Relaxed structures from a DFT study of the step BH3(g) + H* → BH2* + H2(g) (at a surface Si atom) on H-covered Si(001)-2×1

They can include metastable forms, forms that only their symmetry keeps from distorting, and reference structures, such as a clean host or a free molecule. Many lattices were held, and may come from another functional. Learned potentials proposed many of the starting structures, and made any amorphous part.

A slab (48 H and 112 Si atoms), relaxed in r2SCAN+rVV10 with the first 64 atoms held:
160
Lattice="15.3748 0 0 0 15.3748 0 0 0 20" pbc="T T F"
H 1.922 0.789 4.75
H 5.766 0.789 4.75
H 9.609 0.789 4.75
H 13.453 0.789 4.75
H 1.922 3.055 4.75
H 5.766 3.055 4.75
H 9.609 3.055 4.75
H 13.453 3.055 4.75
H 1.922 4.633 4.75
H 5.766 4.633 4.75
H 9.609 4.633 4.75
H 13.453 4.633 4.75
H 1.922 6.899 4.75
H 5.766 6.899 4.75
H 9.609 6.899 4.75
H 13.453 6.899 4.75
H 1.922 8.476 4.75
H 5.766 8.476 4.75
H 9.609 8.476 4.75
H 13.453 8.476 4.75
H 1.922 10.742 4.75
H 5.766 10.742 4.75
H 9.609 10.742 4.75
H 13.453 10.742 4.75
H 1.922 12.32 4.75
H 5.766 12.32 4.75
H 9.609 12.32 4.75
H 13.453 12.32 4.75
H 1.922 14.586 4.75
H 5.766 14.586 4.75
H 9.609 14.586 4.75
H 13.453 14.586 4.75
Si 1.922 1.922 5.718
Si 5.766 1.922 5.718
Si 9.609 1.922 5.718
Si 13.453 1.922 5.718
Si 1.922 5.766 5.718
Si 5.766 5.766 5.718
Si 9.609 5.766 5.718
Si 13.453 5.766 5.718
Si 1.922 9.609 5.718
Si 5.766 9.609 5.718
Si 9.609 9.609 5.718
Si 13.453 9.609 5.718
Si 1.922 13.453 5.718
Si 5.766 13.453 5.718
Si 9.609 13.453 5.718
Si 13.453 13.453 5.718
Si 0 1.922 7.077
Si 3.844 1.922 7.077
Si 7.687 1.922 7.077
Si 11.531 1.922 7.077
Si 0 5.766 7.077
Si 3.844 5.766 7.077
Si 7.687 5.766 7.077
Si 11.531 5.766 7.077
Si 0 9.609 7.077
Si 3.844 9.609 7.077
Si 7.687 9.609 7.077
Si 11.531 9.609 7.077
Si 0 13.453 7.077
Si 3.844 13.453 7.077
Si 7.687 13.453 7.077
Si 11.531 13.453 7.077
Si 3.877 0 8.434
Si 7.654 0 8.434
Si 11.564 0 8.434
Si 15.342 0 8.434
Si 3.877 3.844 8.434
Si 7.654 3.844 8.434
Si 11.564 3.844 8.434
Si 15.342 3.844 8.434
Si 3.877 7.687 8.434
Si 7.654 7.687 8.434
Si 11.564 7.687 8.434
Si 15.342 7.688 8.434
Si 3.877 11.531 8.434
Si 7.654 11.531 8.434
Si 11.564 11.531 8.434
Si 15.342 11.531 8.434
Si 1.922 0 9.708
Si 9.609 0 9.708
Si 1.922 3.844 9.708
Si 9.609 3.844 9.708
Si 1.922 7.687 9.708
Si 9.609 7.687 9.708
Si 1.922 11.531 9.708
Si 9.609 11.531 9.708
Si 5.766 0 9.876
Si 13.453 0 9.876
Si 5.766 3.844 9.876
Si 13.453 3.844 9.876
Si 5.765 7.687 9.876
Si 13.453 7.687 9.876
Si 5.766 11.531 9.876
Si 13.453 11.531 9.876
Si 1.922 1.922 11.024
Si 9.609 1.922 11.024
Si 1.922 5.765 11.024
Si 9.609 5.766 11.024
Si 1.922 9.609 11.024
Si 9.609 9.609 11.024
Si 1.922 13.453 11.024
Si 9.609 13.453 11.024
Si 5.765 1.922 11.277
Si 13.453 1.922 11.277
Si 5.765 5.765 11.277
Si 13.453 5.766 11.277
Si 5.765 9.609 11.277
Si 13.453 9.609 11.277
Si 5.765 13.453 11.277
Si 13.453 13.453 11.277
Si 0.109 1.922 12.517
Si 3.734 1.922 12.517
Si 7.796 1.922 12.518
Si 11.422 1.922 12.517
Si 0.109 5.765 12.517
Si 3.734 5.765 12.517
Si 7.796 5.766 12.517
Si 11.422 5.766 12.517
Si 0.109 9.609 12.517
Si 3.734 9.609 12.517
Si 7.796 9.609 12.517
Si 11.421 9.609 12.517
Si 0.109 13.453 12.517
Si 3.734 13.453 12.517
Si 7.796 13.453 12.517
Si 11.422 13.453 12.517
Si 0.718 0 13.737
Si 3.126 0 13.737
Si 8.405 0 13.737
Si 10.813 0 13.737
Si 0.717 3.844 13.737
Si 3.126 3.844 13.737
Si 8.405 3.844 13.737
Si 10.814 3.844 13.737
Si 0.718 7.687 13.736
Si 3.126 7.687 13.737
Si 8.405 7.687 13.737
Si 10.813 7.687 13.737
Si 0.718 11.531 13.737
Si 3.126 11.531 13.737
Si 8.405 11.531 13.736
Si 10.813 11.531 13.737
H 0.182 0 15.13
H 3.661 0.001 15.131
H 7.87 -0.001 15.131
H 11.349 0 15.131
H 0.181 3.844 15.13
H 3.661 3.844 15.131
H 7.87 3.844 15.131
H 11.349 3.844 15.13
H 0.182 7.687 15.13
H 3.661 7.688 15.13
H 7.87 7.687 15.13
H 11.348 7.687 15.131
H 0.182 11.53 15.13
H 3.662 11.531 15.13
H 7.869 11.531 15.13
H 11.348 11.531 15.131

A slab (48 H and 112 Si atoms), relaxed in rev-vdW-DF2 with the first 64 atoms held:
160
Lattice="15.3748 0 0 0 15.3748 0 0 0 20" pbc="T T F"
H 1.922 0.789 4.75
H 5.766 0.789 4.75
H 9.609 0.789 4.75
H 13.453 0.789 4.75
H 1.922 3.055 4.75
H 5.766 3.055 4.75
H 9.609 3.055 4.75
H 13.453 3.055 4.75
H 1.922 4.633 4.75
H 5.766 4.633 4.75
H 9.609 4.633 4.75
H 13.453 4.633 4.75
H 1.922 6.899 4.75
H 5.766 6.899 4.75
H 9.609 6.899 4.75
H 13.453 6.899 4.75
H 1.922 8.476 4.75
H 5.766 8.476 4.75
H 9.609 8.476 4.75
H 13.453 8.476 4.75
H 1.922 10.742 4.75
H 5.766 10.742 4.75
H 9.609 10.742 4.75
H 13.453 10.742 4.75
H 1.922 12.32 4.75
H 5.766 12.32 4.75
H 9.609 12.32 4.75
H 13.453 12.32 4.75
H 1.922 14.586 4.75
H 5.766 14.586 4.75
H 9.609 14.586 4.75
H 13.453 14.586 4.75
Si 1.922 1.922 5.718
Si 5.766 1.922 5.718
Si 9.609 1.922 5.718
Si 13.453 1.922 5.718
Si 1.922 5.766 5.718
Si 5.766 5.766 5.718
Si 9.609 5.766 5.718
Si 13.453 5.766 5.718
Si 1.922 9.609 5.718
Si 5.766 9.609 5.718
Si 9.609 9.609 5.718
Si 13.453 9.609 5.718
Si 1.922 13.453 5.718
Si 5.766 13.453 5.718
Si 9.609 13.453 5.718
Si 13.453 13.453 5.718
Si 0 1.922 7.077
Si 3.844 1.922 7.077
Si 7.687 1.922 7.077
Si 11.531 1.922 7.077
Si 0 5.766 7.077
Si 3.844 5.766 7.077
Si 7.687 5.766 7.077
Si 11.531 5.766 7.077
Si 0 9.609 7.077
Si 3.844 9.609 7.077
Si 7.687 9.609 7.077
Si 11.531 9.609 7.077
Si 0 13.453 7.077
Si 3.844 13.453 7.077
Si 7.687 13.453 7.077
Si 11.531 13.453 7.077
Si 3.877 0 8.444
Si 7.655 0 8.444
Si 11.564 0 8.444
Si 15.342 0 8.444
Si 3.877 3.844 8.444
Si 7.655 3.844 8.444
Si 11.564 3.844 8.444
Si 15.342 3.844 8.444
Si 3.877 7.687 8.444
Si 7.655 7.687 8.444
Si 11.564 7.687 8.444
Si 15.342 7.687 8.444
Si 3.877 11.531 8.444
Si 7.655 11.531 8.444
Si 11.564 11.531 8.444
Si 15.342 11.531 8.444
Si 1.922 0 9.727
Si 9.609 0 9.727
Si 1.922 3.844 9.727
Si 9.609 3.844 9.727
Si 1.922 7.687 9.727
Si 9.609 7.687 9.727
Si 1.922 11.531 9.727
Si 9.609 11.531 9.727
Si 5.766 0 9.893
Si 13.453 0 9.893
Si 5.766 3.844 9.893
Si 13.453 3.844 9.893
Si 5.766 7.687 9.893
Si 13.453 7.687 9.893
Si 5.766 11.531 9.893
Si 13.453 11.531 9.893
Si 1.922 1.922 11.052
Si 9.609 1.922 11.052
Si 1.922 5.766 11.052
Si 9.609 5.766 11.052
Si 1.922 9.609 11.052
Si 9.609 9.609 11.052
Si 1.922 13.453 11.052
Si 9.609 13.453 11.052
Si 5.766 1.922 11.301
Si 13.453 1.922 11.301
Si 5.766 5.766 11.301
Si 13.453 5.766 11.301
Si 5.766 9.609 11.301
Si 13.453 9.609 11.301
Si 5.766 13.453 11.301
Si 13.453 13.453 11.301
Si 0.107 1.922 12.552
Si 3.737 1.922 12.552
Si 7.794 1.922 12.552
Si 11.424 1.922 12.552
Si 0.107 5.766 12.552
Si 3.737 5.766 12.552
Si 7.794 5.765 12.552
Si 11.424 5.766 12.552
Si 0.107 9.609 12.552
Si 3.737 9.609 12.552
Si 7.794 9.609 12.552
Si 11.424 9.609 12.552
Si 0.107 13.453 12.552
Si 3.737 13.453 12.552
Si 7.794 13.453 12.552
Si 11.424 13.453 12.552
Si 0.714 0 13.782
Si 3.13 0 13.782
Si 8.401 0 13.782
Si 10.817 0 13.782
Si 0.714 3.844 13.782
Si 3.13 3.844 13.782
Si 8.401 3.844 13.782
Si 10.817 3.844 13.782
Si 0.714 7.687 13.782
Si 3.13 7.687 13.782
Si 8.401 7.687 13.782
Si 10.817 7.687 13.782
Si 0.714 11.531 13.782
Si 3.13 11.531 13.782
Si 8.401 11.531 13.782
Si 10.817 11.531 13.782
H 0.168 0 15.185
H 3.676 0.001 15.185
H 7.855 0 15.185
H 11.364 0 15.185
H 0.168 3.843 15.185
H 3.676 3.844 15.185
H 7.855 3.843 15.185
H 11.364 3.844 15.185
H 0.167 7.687 15.185
H 3.676 7.688 15.185
H 7.855 7.687 15.185
H 11.364 7.688 15.185
H 0.167 11.531 15.185
H 3.676 11.531 15.185
H 7.855 11.531 15.185
H 11.364 11.531 15.185

A slab (48 H and 112 Si atoms), relaxed in PBEsol with the first 64 atoms held:
160
Lattice="15.3748 0 0 0 15.3748 0 0 0 20" pbc="T T F"
H 1.922 0.789 4.75
H 5.766 0.789 4.75
H 9.609 0.789 4.75
H 13.453 0.789 4.75
H 1.922 3.055 4.75
H 5.766 3.055 4.75
H 9.609 3.055 4.75
H 13.453 3.055 4.75
H 1.922 4.633 4.75
H 5.766 4.633 4.75
H 9.609 4.633 4.75
H 13.453 4.633 4.75
H 1.922 6.899 4.75
H 5.766 6.899 4.75
H 9.609 6.899 4.75
H 13.453 6.899 4.75
H 1.922 8.476 4.75
H 5.766 8.476 4.75
H 9.609 8.476 4.75
H 13.453 8.476 4.75
H 1.922 10.742 4.75
H 5.766 10.742 4.75
H 9.609 10.742 4.75
H 13.453 10.742 4.75
H 1.922 12.32 4.75
H 5.766 12.32 4.75
H 9.609 12.32 4.75
H 13.453 12.32 4.75
H 1.922 14.586 4.75
H 5.766 14.586 4.75
H 9.609 14.586 4.75
H 13.453 14.586 4.75
Si 1.922 1.922 5.718
Si 5.766 1.922 5.718
Si 9.609 1.922 5.718
Si 13.453 1.922 5.718
Si 1.922 5.766 5.718
Si 5.766 5.766 5.718
Si 9.609 5.766 5.718
Si 13.453 5.766 5.718
Si 1.922 9.609 5.718
Si 5.766 9.609 5.718
Si 9.609 9.609 5.718
Si 13.453 9.609 5.718
Si 1.922 13.453 5.718
Si 5.766 13.453 5.718
Si 9.609 13.453 5.718
Si 13.453 13.453 5.718
Si 0 1.922 7.077
Si 3.844 1.922 7.077
Si 7.687 1.922 7.077
Si 11.531 1.922 7.077
Si 0 5.766 7.077
Si 3.844 5.766 7.077
Si 7.687 5.766 7.077
Si 11.531 5.766 7.077
Si 0 9.609 7.077
Si 3.844 9.609 7.077
Si 7.687 9.609 7.077
Si 11.531 9.609 7.077
Si 0 13.453 7.077
Si 3.844 13.453 7.077
Si 7.687 13.453 7.077
Si 11.531 13.453 7.077
Si 3.878 0 8.432
Si 7.653 0 8.432
Si 11.566 0 8.432
Si 15.34 0 8.432
Si 3.878 3.844 8.432
Si 7.653 3.844 8.432
Si 11.566 3.844 8.432
Si 15.34 3.844 8.432
Si 3.878 7.687 8.432
Si 7.653 7.687 8.432
Si 11.566 7.687 8.432
Si 15.34 7.687 8.432
Si 3.878 11.531 8.432
Si 7.653 11.531 8.432
Si 11.566 11.531 8.432
Si 15.34 11.531 8.432
Si 1.922 0 9.703
Si 9.609 0 9.703
Si 1.922 3.844 9.703
Si 9.609 3.844 9.703
Si 1.922 7.687 9.703
Si 9.609 7.687 9.703
Si 1.922 11.531 9.703
Si 9.609 11.531 9.703
Si 5.765 0 9.873
Si 13.453 0 9.873
Si 5.766 3.844 9.873
Si 13.453 3.844 9.873
Si 5.766 7.687 9.873
Si 13.453 7.687 9.873
Si 5.765 11.531 9.873
Si 13.453 11.531 9.873
Si 1.922 1.922 11.018
Si 9.609 1.922 11.018
Si 1.922 5.766 11.018
Si 9.609 5.765 11.018
Si 1.922 9.609 11.018
Si 9.609 9.609 11.018
Si 1.922 13.453 11.018
Si 9.609 13.453 11.018
Si 5.765 1.922 11.272
Si 13.453 1.922 11.271
Si 5.765 5.765 11.271
Si 13.453 5.765 11.271
Si 5.765 9.609 11.272
Si 13.453 9.609 11.272
Si 5.765 13.453 11.271
Si 13.453 13.453 11.271
Si 0.109 1.922 12.509
Si 3.735 1.922 12.509
Si 7.796 1.922 12.509
Si 11.422 1.922 12.509
Si 0.109 5.766 12.509
Si 3.735 5.766 12.509
Si 7.796 5.765 12.509
Si 11.422 5.766 12.509
Si 0.109 9.609 12.509
Si 3.735 9.609 12.509
Si 7.796 9.609 12.509
Si 11.422 9.609 12.509
Si 0.109 13.453 12.509
Si 3.735 13.453 12.509
Si 7.796 13.453 12.509
Si 11.422 13.453 12.509
Si 0.722 0 13.723
Si 3.122 0 13.723
Si 8.409 0 13.723
Si 10.809 0 13.723
Si 0.722 3.844 13.723
Si 3.122 3.844 13.723
Si 8.409 3.844 13.723
Si 10.809 3.844 13.724
Si 0.722 7.687 13.723
Si 3.122 7.687 13.723
Si 8.409 7.687 13.723
Si 10.809 7.687 13.723
Si 0.722 11.531 13.723
Si 3.122 11.531 13.723
Si 8.409 11.531 13.723
Si 10.809 11.531 13.723
H 0.188 0 15.132
H 3.656 0.001 15.132
H 7.875 -0.001 15.132
H 11.343 0 15.132
H 0.188 3.843 15.132
H 3.656 3.844 15.132
H 7.875 3.843 15.132
H 11.343 3.844 15.132
H 0.188 7.687 15.132
H 3.656 7.688 15.132
H 7.875 7.687 15.132
H 11.343 7.688 15.132
H 0.188 11.531 15.132
H 3.656 11.532 15.132
H 7.875 11.531 15.132
H 11.343 11.531 15.132

A slab (1 B, 49 H and 112 Si atoms), relaxed in r2SCAN+rVV10 with the first 64 atoms held:
162
Lattice="15.3748 0 0 0 15.3748 0 0 0 21" pbc="T T F"
H 1.922 0.789 4.75
H 5.766 0.789 4.75
H 9.609 0.789 4.75
H 13.453 0.789 4.75
H 1.922 3.055 4.75
H 5.766 3.055 4.75
H 9.609 3.055 4.75
H 13.453 3.055 4.75
H 1.922 4.633 4.75
H 5.766 4.633 4.75
H 9.609 4.633 4.75
H 13.453 4.633 4.75
H 1.922 6.899 4.75
H 5.766 6.899 4.75
H 9.609 6.899 4.75
H 13.453 6.899 4.75
H 1.922 8.476 4.75
H 5.766 8.476 4.75
H 9.609 8.476 4.75
H 13.453 8.476 4.75
H 1.922 10.742 4.75
H 5.766 10.742 4.75
H 9.609 10.742 4.75
H 13.453 10.742 4.75
H 1.922 12.32 4.75
H 5.766 12.32 4.75
H 9.609 12.32 4.75
H 13.453 12.32 4.75
H 1.922 14.586 4.75
H 5.766 14.586 4.75
H 9.609 14.586 4.75
H 13.453 14.586 4.75
Si 1.922 1.922 5.718
Si 5.766 1.922 5.718
Si 9.609 1.922 5.718
Si 13.453 1.922 5.718
Si 1.922 5.766 5.718
Si 5.766 5.766 5.718
Si 9.609 5.766 5.718
Si 13.453 5.766 5.718
Si 1.922 9.609 5.718
Si 5.766 9.609 5.718
Si 9.609 9.609 5.718
Si 13.453 9.609 5.718
Si 1.922 13.453 5.718
Si 5.766 13.453 5.718
Si 9.609 13.453 5.718
Si 13.453 13.453 5.718
Si 0 1.922 7.077
Si 3.844 1.922 7.077
Si 7.687 1.922 7.077
Si 11.531 1.922 7.077
Si 0 5.766 7.077
Si 3.844 5.766 7.077
Si 7.687 5.766 7.077
Si 11.531 5.766 7.077
Si 0 9.609 7.077
Si 3.844 9.609 7.077
Si 7.687 9.609 7.077
Si 11.531 9.609 7.077
Si 0 13.453 7.077
Si 3.844 13.453 7.077
Si 7.687 13.453 7.077
Si 11.531 13.453 7.077
Si 3.877 0 8.433
Si 7.655 0 8.433
Si 11.565 0 8.433
Si 15.341 0 8.432
Si 3.872 3.841 8.427
Si 7.662 3.846 8.438
Si 11.559 3.848 8.439
Si 15.345 3.841 8.426
Si 3.871 7.687 8.428
Si 7.654 7.687 8.43
Si 11.566 7.687 8.433
Si 15.341 7.687 8.43
Si 3.872 11.533 8.427
Si 7.662 11.528 8.438
Si 11.559 11.527 8.439
Si 15.345 11.534 8.427
Si 1.922 0 9.703
Si 9.61 0 9.704
Si 1.921 3.842 9.702
Si 9.609 3.86 9.734
Si 1.919 7.687 9.703
Si 9.607 7.687 9.704
Si 1.921 11.533 9.702
Si 9.609 11.515 9.734
Si 5.767 0 9.874
Si 13.453 0 9.873
Si 5.761 3.832 9.86
Si 13.46 3.837 9.862
Si 5.762 7.687 9.861
Si 13.456 7.687 9.872
Si 5.761 11.542 9.86
Si 13.46 11.538 9.862
Si 1.922 1.921 11.017
Si 9.611 1.921 11.023
Si 1.919 5.764 11.014
Si 1.919 9.611 11.014
Si 1.922 13.453 11.017
Si 9.611 13.453 11.023
Si 9.63 5.802 11.059
Si 9.63 9.573 11.059
Si 5.745 5.756 11.243
Si 5.745 9.619 11.243
Si 5.768 1.921 11.276
Si 13.452 1.922 11.271
Si 13.46 5.752 11.255
Si 13.46 9.623 11.255
Si 5.768 13.454 11.275
Si 13.452 13.453 11.271
Si 0.11 1.922 12.509
Si 3.734 1.921 12.509
Si 7.8 1.923 12.516
Si 11.423 1.925 12.515
Si 7.75 5.744 12.507
Si 0.109 5.764 12.506
Si 3.731 5.762 12.503
Si 11.462 5.785 12.528
Si 0.109 9.611 12.505
Si 3.731 9.613 12.503
Si 7.75 9.63 12.508
Si 11.462 9.59 12.528
Si 11.423 13.449 12.515
Si 0.11 13.453 12.509
Si 3.734 13.454 12.509
Si 7.8 13.451 12.516
Si 0.718 0 13.727
Si 3.125 0 13.728
Si 8.409 0 13.733
Si 10.817 0 13.731
Si 0.718 3.844 13.726
Si 3.125 3.843 13.726
Si 8.415 3.844 13.737
Si 10.824 3.855 13.727
Si 0.718 7.687 13.722
Si 3.128 7.687 13.718
Si 8.24 7.687 13.696
Si 0.718 11.53 13.726
Si 3.125 11.532 13.726
Si 8.415 11.531 13.737
Si 10.824 11.52 13.727
Si 11.247 7.687 13.889
H 12.415 7.687 14.829
H 0.184 0 15.12
H 3.66 0 15.121
H 7.874 0 15.126
H 11.35 0 15.125
H 0.184 3.845 15.12
H 3.663 3.848 15.118
H 7.878 3.849 15.128
H 11.345 3.843 15.125
H 0.195 7.687 15.119
H 3.666 7.688 15.111
B 9.55 7.686 15.106
H 0.184 11.529 15.12
H 3.663 11.527 15.118
H 7.878 11.526 15.128
H 11.344 11.533 15.125
H 9.666 6.646 15.704
H 9.666 8.726 15.706

A slab (1 B, 49 H and 112 Si atoms), relaxed in rev-vdW-DF2 with the first 64 atoms held:
162
Lattice="15.3748 0 0 0 15.3748 0 0 0 21" pbc="T T F"
H 1.922 0.789 4.75
H 5.766 0.789 4.75
H 9.609 0.789 4.75
H 13.453 0.789 4.75
H 1.922 3.055 4.75
H 5.766 3.055 4.75
H 9.609 3.055 4.75
H 13.453 3.055 4.75
H 1.922 4.633 4.75
H 5.766 4.633 4.75
H 9.609 4.633 4.75
H 13.453 4.633 4.75
H 1.922 6.899 4.75
H 5.766 6.899 4.75
H 9.609 6.899 4.75
H 13.453 6.899 4.75
H 1.922 8.476 4.75
H 5.766 8.476 4.75
H 9.609 8.476 4.75
H 13.453 8.476 4.75
H 1.922 10.742 4.75
H 5.766 10.742 4.75
H 9.609 10.742 4.75
H 13.453 10.742 4.75
H 1.922 12.32 4.75
H 5.766 12.32 4.75
H 9.609 12.32 4.75
H 13.453 12.32 4.75
H 1.922 14.586 4.75
H 5.766 14.586 4.75
H 9.609 14.586 4.75
H 13.453 14.586 4.75
Si 1.922 1.922 5.718
Si 5.766 1.922 5.718
Si 9.609 1.922 5.718
Si 13.453 1.922 5.718
Si 1.922 5.766 5.718
Si 5.766 5.766 5.718
Si 9.609 5.766 5.718
Si 13.453 5.766 5.718
Si 1.922 9.609 5.718
Si 5.766 9.609 5.718
Si 9.609 9.609 5.718
Si 13.453 9.609 5.718
Si 1.922 13.453 5.718
Si 5.766 13.453 5.718
Si 9.609 13.453 5.718
Si 13.453 13.453 5.718
Si 0 1.922 7.077
Si 3.844 1.922 7.077
Si 7.687 1.922 7.077
Si 11.531 1.922 7.077
Si 0 5.766 7.077
Si 3.844 5.766 7.077
Si 7.687 5.766 7.077
Si 11.531 5.766 7.077
Si 0 9.609 7.077
Si 3.844 9.609 7.077
Si 7.687 9.609 7.077
Si 11.531 9.609 7.077
Si 0 13.453 7.077
Si 3.844 13.453 7.077
Si 7.687 13.453 7.077
Si 11.531 13.453 7.077
Si 3.878 0 8.446
Si 7.655 0 8.445
Si 11.566 0 8.445
Si 15.342 0 8.445
Si 3.872 3.841 8.439
Si 15.345 3.841 8.438
Si 3.87 7.687 8.44
Si 7.654 7.687 8.442
Si 11.566 7.687 8.446
Si 15.34 7.687 8.442
Si 3.872 11.533 8.439
Si 7.663 11.528 8.45
Si 15.345 11.534 8.438
Si 7.663 3.847 8.45
Si 11.559 3.848 8.451
Si 11.559 11.527 8.451
Si 1.922 0 9.728
Si 9.611 0 9.728
Si 1.921 3.841 9.726
Si 1.918 7.687 9.727
Si 9.606 7.687 9.728
Si 1.921 11.534 9.726
Si 9.61 3.861 9.758
Si 9.61 11.514 9.758
Si 5.767 0 9.895
Si 13.454 0 9.895
Si 5.761 3.831 9.879
Si 13.46 3.836 9.881
Si 5.761 7.687 9.881
Si 13.456 7.687 9.894
Si 5.761 11.544 9.879
Si 13.46 11.539 9.881
Si 1.918 5.764 11.049
Si 1.918 9.611 11.048
Si 1.922 1.921 11.053
Si 9.612 1.921 11.058
Si 9.63 5.803 11.095
Si 9.631 9.572 11.095
Si 1.922 13.454 11.053
Si 9.612 13.454 11.058
Si 5.768 1.921 11.305
Si 13.453 1.922 11.301
Si 5.745 5.755 11.271
Si 13.46 5.75 11.283
Si 5.745 9.62 11.271
Si 13.46 9.624 11.284
Si 5.768 13.454 11.305
Si 13.453 13.453 11.301
Si 7.747 5.743 12.55
Si 0.105 5.763 12.547
Si 3.733 5.762 12.545
Si 0.105 9.611 12.547
Si 3.733 9.613 12.545
Si 7.747 9.631 12.55
Si 0.107 1.922 12.552
Si 3.737 1.921 12.552
Si 7.798 1.923 12.558
Si 11.426 1.925 12.557
Si 11.465 5.786 12.571
Si 11.465 9.589 12.571
Si 11.426 13.449 12.558
Si 0.107 13.453 12.552
Si 3.737 13.454 12.553
Si 7.798 13.451 12.558
Si 0.713 0 13.782
Si 3.13 0 13.783
Si 8.405 0 13.787
Si 10.822 0 13.785
Si 0.713 3.845 13.781
Si 3.129 3.843 13.781
Si 8.412 3.843 13.791
Si 10.83 3.855 13.781
Si 0.712 7.687 13.774
Si 3.132 7.687 13.771
Si 8.233 7.687 13.754
Si 0.713 11.53 13.781
Si 3.129 11.532 13.781
Si 8.412 11.532 13.791
Si 10.83 11.52 13.781
Si 11.261 7.687 13.945
H 12.448 7.687 14.882
H 0.167 -0.001 15.185
H 3.677 0 15.186
H 7.858 -0.001 15.189
H 11.366 0 15.188
H 0.167 3.846 15.184
H 3.679 3.849 15.182
H 7.863 3.847 15.192
H 11.362 3.842 15.189
H 0.176 7.687 15.18
H 3.681 7.688 15.173
B 9.558 7.686 15.166
H 0.167 11.528 15.183
H 3.679 11.526 15.182
H 7.863 11.527 15.192
H 11.362 11.533 15.189
H 9.664 6.64 15.771
H 9.663 8.732 15.773

A slab (1 B, 49 H and 112 Si atoms), relaxed in PBEsol with the first 64 atoms held:
162
Lattice="15.3748 0 0 0 15.3748 0 0 0 21" pbc="T T F"
H 1.922 0.789 4.75
H 5.766 0.789 4.75
H 9.609 0.789 4.75
H 13.453 0.789 4.75
H 1.922 3.055 4.75
H 5.766 3.055 4.75
H 9.609 3.055 4.75
H 13.453 3.055 4.75
H 1.922 4.633 4.75
H 5.766 4.633 4.75
H 9.609 4.633 4.75
H 13.453 4.633 4.75
H 1.922 6.899 4.75
H 5.766 6.899 4.75
H 9.609 6.899 4.75
H 13.453 6.899 4.75
H 1.922 8.476 4.75
H 5.766 8.476 4.75
H 9.609 8.476 4.75
H 13.453 8.476 4.75
H 1.922 10.742 4.75
H 5.766 10.742 4.75
H 9.609 10.742 4.75
H 13.453 10.742 4.75
H 1.922 12.32 4.75
H 5.766 12.32 4.75
H 9.609 12.32 4.75
H 13.453 12.32 4.75
H 1.922 14.586 4.75
H 5.766 14.586 4.75
H 9.609 14.586 4.75
H 13.453 14.586 4.75
Si 1.922 1.922 5.718
Si 5.766 1.922 5.718
Si 9.609 1.922 5.718
Si 13.453 1.922 5.718
Si 1.922 5.766 5.718
Si 5.766 5.766 5.718
Si 9.609 5.766 5.718
Si 13.453 5.766 5.718
Si 1.922 9.609 5.718
Si 5.766 9.609 5.718
Si 9.609 9.609 5.718
Si 13.453 9.609 5.718
Si 1.922 13.453 5.718
Si 5.766 13.453 5.718
Si 9.609 13.453 5.718
Si 13.453 13.453 5.718
Si 0 1.922 7.077
Si 3.844 1.922 7.077
Si 7.687 1.922 7.077
Si 11.531 1.922 7.077
Si 0 5.766 7.077
Si 3.844 5.766 7.077
Si 7.687 5.766 7.077
Si 11.531 5.766 7.077
Si 0 9.609 7.077
Si 3.844 9.609 7.077
Si 7.687 9.609 7.077
Si 11.531 9.609 7.077
Si 0 13.453 7.077
Si 3.844 13.453 7.077
Si 7.687 13.453 7.077
Si 11.531 13.453 7.077
Si 3.879 0 8.433
Si 7.653 0 8.432
Si 11.567 0 8.433
Si 15.34 0 8.432
Si 3.874 3.841 8.427
Si 7.661 3.847 8.439
Si 11.561 3.848 8.44
Si 15.342 3.841 8.427
Si 3.872 7.687 8.428
Si 7.652 7.687 8.429
Si 11.568 7.687 8.433
Si 15.338 7.687 8.43
Si 3.874 11.533 8.427
Si 7.661 11.528 8.439
Si 11.56 11.527 8.44
Si 15.342 11.534 8.427
Si 1.922 0 9.702
Si 9.61 0 9.703
Si 1.921 3.842 9.701
Si 9.61 3.862 9.735
Si 1.919 7.687 9.702
Si 9.607 7.687 9.702
Si 1.921 11.533 9.701
Si 9.609 11.513 9.735
Si 5.767 0 9.875
Si 13.453 0 9.875
Si 5.761 3.832 9.861
Si 13.459 3.837 9.863
Si 5.761 7.687 9.862
Si 13.456 7.687 9.875
Si 5.761 11.543 9.861
Si 13.459 11.538 9.863
Si 1.922 1.921 11.018
Si 9.611 1.921 11.024
Si 1.919 5.764 11.016
Si 1.919 9.611 11.016
Si 1.922 13.454 11.018
Si 9.611 13.454 11.024
Si 9.632 5.804 11.062
Si 9.631 9.571 11.062
Si 5.744 5.756 11.242
Si 5.744 9.618 11.242
Si 5.768 1.921 11.275
Si 13.452 1.922 11.271
Si 13.459 5.752 11.256
Si 13.459 9.623 11.256
Si 5.768 13.454 11.275
Si 13.452 13.453 11.271
Si 0.109 1.922 12.508
Si 3.735 1.921 12.508
Si 7.799 1.923 12.514
Si 11.424 1.926 12.514
Si 7.749 5.744 12.505
Si 0.107 5.763 12.504
Si 3.731 5.762 12.504
Si 11.463 5.791 12.532
Si 0.107 9.611 12.504
Si 3.731 9.612 12.504
Si 7.749 9.63 12.505
Si 11.463 9.584 12.532
Si 11.424 13.449 12.514
Si 0.109 13.453 12.508
Si 3.735 13.454 12.508
Si 7.799 13.451 12.514
Si 0.722 0 13.722
Si 3.122 0 13.723
Si 8.412 0 13.728
Si 10.813 0 13.726
Si 0.721 3.844 13.721
Si 3.121 3.842 13.722
Si 8.42 3.844 13.73
Si 10.821 3.857 13.72
Si 0.719 7.687 13.716
Si 3.122 7.687 13.715
Si 8.262 7.687 13.687
Si 0.721 11.53 13.721
Si 3.121 11.532 13.722
Si 8.42 11.53 13.73
Si 10.821 11.518 13.721
Si 11.245 7.687 13.903
H 12.435 7.688 14.837
H 0.189 -0.001 15.131
H 3.656 0 15.132
H 7.878 -0.001 15.137
H 11.344 0 15.135
H 0.189 3.845 15.13
H 3.658 3.847 15.129
H 11.337 3.842 15.135
H 7.884 3.851 15.137
H 0.192 7.687 15.127
H 3.658 7.688 15.123
B 9.559 7.686 15.11
H 0.189 11.529 15.13
H 3.658 11.528 15.129
H 7.884 11.523 15.137
H 11.337 11.533 15.135
H 9.666 6.635 15.71
H 9.665 8.737 15.712
